Relaxed point defects in Zn3Fe2 (I4/mmm)

Each is one defect in a periodic cell, named by the atoms that it adds and removes. Nearby atoms may have rearranged, and its site needn't be the most stable one. Unless it was free, the lattice is the bulk crystal's, which may come from another functional.

One Fe vacancy (Fe23Zn36, net moment 60.4 μB), relaxed in r2SCAN:
59
Lattice="3.0012 -9.0037 0 4.5019 4.5019 -7.2516 4.5019 4.5019 7.2516" pbc="T T T"
Zn 6.118 0.124 -5.66
Zn 6.087 -3.2 -5.583
Zn 5.795 3.092 -5.575
Fe 4.67 -1.456 -4.209
Fe 7.456 -1.541 -4.23
Fe 4.481 1.442 -4.21
Fe 7.54 1.67 -4.205
Fe 5.944 -6.051 -3.015
Fe 5.986 -3.078 -2.984
Fe 8.863 -3.139 -3.024
Fe 2.983 -0.039 -3.023
Fe 8.948 -0.018 -3.019
Fe 6.105 0.12 -2.975
Fe 5.928 3.001 -2.979
Zn 7.487 -1.55 -1.558
Zn 10.366 -1.62 -1.604
Zn 1.422 1.408 -1.594
Zn 7.469 4.484 -1.552
Zn 4.452 -4.552 -1.541
Zn 7.393 -4.601 -1.508
Zn 4.607 -1.373 -1.544
Zn 4.427 1.471 -1.542
Zn 7.639 1.639 -1.545
Zn 11.893 -0.108 -0.138
Zn 5.953 -3.033 0.02
Zn 3.072 -2.835 0.041
Zn 9.005 -0.042 0.039
Zn 6.135 0.122 -0.003
Zn 5.969 2.976 0.024
Zn 9.165 3.09 0.038
Zn 8.968 6.009 0.028
Zn 2.962 -6.09 0.057
Zn 5.84 -6.129 0.08
Zn 2.906 -0.034 0.067
Zn 5.943 5.918 0.076
Zn 7.386 -4.602 1.595
Zn 4.424 -4.494 1.598
Zn 7.461 -1.538 1.587
Zn 4.618 -1.373 1.584
Zn 4.471 1.469 1.586
Zn 7.625 1.62 1.583
Zn 7.517 4.438 1.594
Zn 4.244 -7.748 1.662
Zn 7.544 7.532 1.663
Fe 5.838 -6.137 3.022
Fe 5.959 -3.02 3.023
Fe 2.955 -0.027 3.012
Fe 8.948 -0.03 3.025
Fe 6.106 0.108 3.04
Fe 5.976 2.972 3.014
Fe 5.965 5.942 3.023
Fe 7.408 -4.59 4.203
Fe 7.482 -1.532 4.238
Fe 4.601 -1.377 4.242
Fe 4.467 1.472 4.241
Fe 7.623 1.604 4.246
Zn 5.982 2.97 5.649
Zn 5.957 -3.023 5.651
Zn 6.13 0.12 5.705

One Zn vacancy (Fe24Zn35, net moment 62.5 μB), relaxed in r2SCAN:
59
Lattice="3.0012 -9.0037 0 4.5019 4.5019 -7.2516 4.5019 4.5019 7.2516" pbc="T T T"
Zn 6.081 -3.084 -5.703
Zn 6.002 0 -5.671
Zn 5.924 3.084 -5.703
Fe 4.515 -1.515 -4.23
Fe 7.507 -1.534 -4.231
Fe 4.498 1.534 -4.231
Fe 7.49 1.515 -4.23
Fe 4.502 4.502 -4.115
Fe 5.979 -6.016 -2.991
Fe 5.997 -2.997 -2.997
Fe 2.973 0.002 -3.031
Fe 6.002 0 -3.039
Fe 9.032 -0.002 -3.031
Fe 6.008 2.997 -2.997
Fe 6.026 6.016 -2.991
Zn 4.477 -4.491 -1.566
Zn 4.488 -1.489 -1.578
Zn 7.508 -1.491 -1.579
Zn 4.497 1.491 -1.579
Zn 7.517 1.489 -1.578
Zn 7.528 4.491 -1.566
Zn 10.597 -1.404 -1.543
Zn 1.408 1.404 -1.543
Zn 4.502 4.502 -1.52
Zn 5.939 -6.054 0
Zn 2.997 -6.025 0
Zn 2.951 -2.966 0
Zn 5.985 -2.982 0
Zn 2.976 0.006 0
Zn 6.002 0 0
Zn 9.029 -0.006 0
Zn 6.02 2.982 0
Zn 9.054 2.966 0
Zn 9.008 6.025 0
Zn 6.066 6.054 0
Zn 10.597 -1.404 1.543
Zn 1.408 1.404 1.543
Zn 4.502 4.502 1.52
Zn 4.477 -4.491 1.566
Zn 4.488 -1.489 1.578
Zn 7.508 -1.491 1.579
Zn 4.497 1.491 1.579
Zn 7.517 1.489 1.578
Zn 7.528 4.491 1.566
Fe 5.979 -6.016 2.991
Fe 5.997 -2.997 2.997
Fe 2.973 0.002 3.031
Fe 6.002 0 3.039
Fe 9.032 -0.002 3.031
Fe 6.008 2.997 2.997
Fe 6.026 6.016 2.991
Fe 4.502 4.502 4.115
Fe 4.515 -1.515 4.23
Fe 7.507 -1.534 4.231
Fe 4.498 1.534 4.231
Fe 7.49 1.515 4.23
Zn 6.081 -3.084 5.703
Zn 6.002 0 5.671
Zn 5.924 3.084 5.703
